Relaxed surfaces of K2BaGe4B14N14 (P1)

Miller indices refer to the conventional cell with roughly a = 6.6 Å, b = 11.4 Å, c = 14.0 Å, alpha = 89.6°, beta = 89.8°, gamma = 90.0°. A slab's termination, or an adsorbate's site, needn't be the most stable one. Unless it was free, the lattice is the bulk crystal's, which may come from another functional.

A (001) slab (28 B, 2 Ba, 8 Ge, 4 K and 28 N atoms), relaxed in r2SCAN with the first 13 atoms held:
70
Lattice="6.6206 0 0 0.0002 11.4446 0 0 0 26.4576" pbc="T T F"
K 3.319 6.006 11.257
K 0.014 10.627 11.383
Ge 3.322 0.174 11.46
Ge 3.321 2.635 11.852
Ge 6.614 7.243 12.093
Ba 0.009 3.657 12.461
Ge 2.061 1.118 13.491
Ge 4.58 1.12 13.494
Ba 3.329 9.14 13.711
Ge 1.285 6.313 14.159
Ge 5.369 6.305 14.186
Ge 0.014 8.455 14.402
K 3.312 3.875 15.184
N 3.846 0.642 7.9
B 2.902 10.999 7.949
N 1.481 11.269 7.948
B 5.259 0.372 7.955
B 1.01 1.188 7.972
N 6.21 1.459 7.99
B 3.372 2.001 7.973
N 1.954 2.277 7.975
B 5.734 2.819 8.025
N 4.319 3.094 7.996
N 0.536 6.363 8.039
B 4.323 6.912 8.05
B 0.063 7.727 8.029
N 5.265 7.999 8.012
B 2.428 8.549 8.011
N 1.009 8.816 7.996
B 4.789 9.362 7.985
N 3.373 9.633 7.96
B 0.537 10.18 7.961
N 5.738 10.452 7.979
B 1.483 3.633 8.051
N 0.063 3.91 8.087
B 3.847 4.45 8.054
N 2.428 4.729 8.079
B 6.213 5.274 8.078
N 4.791 5.546 8.09
B 1.951 6.092 8.057
N 2.901 7.181 8.068
K 0.027 0.059 15.642
N 1.597 3.815 18.433
B 0.177 4.095 18.44
N 3.96 4.632 18.407
B 2.541 4.912 18.431
N 6.326 5.45 18.441
B 4.912 5.728 18.419
N 2.07 6.268 18.45
B 0.651 6.541 18.44
N 5.379 0.545 18.542
B 3.957 0.818 18.528
N 1.121 1.362 18.52
B 6.323 1.64 18.53
N 3.487 2.181 18.491
B 2.068 2.455 18.481
N 5.852 2.999 18.48
B 4.435 3.273 18.466
N 4.434 7.085 18.461
B 3.018 7.356 18.458
N 0.178 7.902 18.496
B 5.383 8.169 18.485
N 2.542 8.72 18.499
B 1.123 8.984 18.504
N 4.906 9.537 18.543
B 3.487 9.805 18.536
N 0.649 10.356 18.544
B 5.849 10.62 18.569
N 3.014 11.173 18.559
B 1.598 11.443 18.557

A (001) slab (28 B, 2 Ba, 8 Ge, 4 K and 28 N atoms), relaxed in r2SCAN with the first 31 atoms held:
70
Lattice="6.6206 0 0 0.0002 11.4446 0 0 0 26.5568" pbc="T T F"
Ge 0.014 8.455 11.045
K 3.312 3.875 11.827
K 0.016 0.052 12.3
N 3.379 2.086 15.147
B 4.327 3.176 15.149
N 1.489 3.72 15.126
B 0.069 3.998 15.137
N 3.853 4.537 15.103
B 2.433 4.815 15.131
N 6.218 5.355 15.14
B 4.803 5.632 15.121
N 1.962 6.172 15.144
B 0.543 6.446 15.133
N 4.326 6.989 15.145
B 2.909 7.26 15.14
N 5.272 0.449 15.171
B 3.85 0.722 15.17
N 1.014 1.266 15.164
B 6.215 1.544 15.186
B 1.962 2.36 15.151
N 5.744 2.903 15.157
N 0.07 7.806 15.163
B 5.275 8.075 15.152
N 2.435 8.624 15.156
B 1.016 8.889 15.157
N 4.798 9.441 15.18
B 3.38 9.71 15.179
N 0.542 10.26 15.175
B 5.742 10.525 15.201
N 2.907 11.076 15.184
B 1.492 11.346 15.197
K 3.316 5.996 7.937
K 0.012 10.615 7.98
Ge 3.324 0.199 8.071
Ge 3.321 2.645 8.536
Ge 6.613 7.219 8.761
Ba 0.007 3.644 9.142
Ge 2.055 1.093 10.129
Ge 4.583 1.093 10.136
Ba 3.329 9.16 10.338
Ge 1.288 6.31 10.836
Ge 5.363 6.304 10.861
B 5.272 0.442 18.627
N 3.854 0.714 18.628
B 1.016 1.26 18.624
N 6.218 1.532 18.623
B 3.38 2.077 18.622
N 1.962 2.349 18.621
B 5.745 2.895 18.619
N 4.327 3.167 18.618
B 1.489 3.713 18.617
N 0.07 3.984 18.618
B 3.853 4.53 18.616
N 2.435 4.802 18.617
B 6.218 5.348 18.617
N 4.799 5.619 18.619
B 1.961 6.165 18.619
N 0.543 6.437 18.623
B 4.326 6.982 18.621
N 2.908 7.254 18.625
B 0.07 7.799 18.624
N 5.272 8.072 18.629
B 2.434 8.616 18.627
N 1.016 8.889 18.631
B 4.799 9.434 18.629
N 3.381 9.706 18.632
B 0.543 10.251 18.63
N 5.745 10.524 18.63
B 2.908 11.069 18.629
N 1.489 11.341 18.629
